Relaxed crystal structures

GdAs (Fm-3m), relaxed in PBE:
{"group": "Fm-3m", "cell": {"a": 5.892}, "sites": [["Gd", "4a", 0, 0, 0], ["As", "4b", 0.5, 0.5, 0.5]]}

GdTe (Fm-3m), relaxed in PBE:
{"group": "Fm-3m", "cell": {"a": 6.256}, "sites": [["Gd", "4a", 0, 0, 0], ["Te", "4b", 0.5, 0.5, 0.5]]}

SrCl (Fm-3m), relaxed in PBE:
{"group": "Fm-3m", "cell": {"a": 6.164}, "sites": [["Sr", "4a", 0, 0, 0], ["Cl", "4b", 0.5, 0.5, 0.5]]}

BaF (Fm-3m), relaxed in PBE:
{"group": "Fm-3m", "cell": {"a": 5.752}, "sites": [["Ba", "4a", 0, 0, 0], ["F", "4b", 0.5, 0.5, 0.5]]}

YSb (P63/mmc), no spin, relaxed in PBE:
{"group": "P6_3/mmc", "cell": {"a": 4.357, "c": 7.489}, "sites": [["Y", "2a", 0, 0, 0], ["Sb", "2c", "1/3", "2/3", 0.25]]}

YSb (Fm-3m), no spin, relaxed in PBE:
{"group": "Fm-3m", "cell": {"a": 6.205}, "sites": [["Y", "4a", 0, 0, 0], ["Sb", "4b", 0.5, 0.5, 0.5]]}
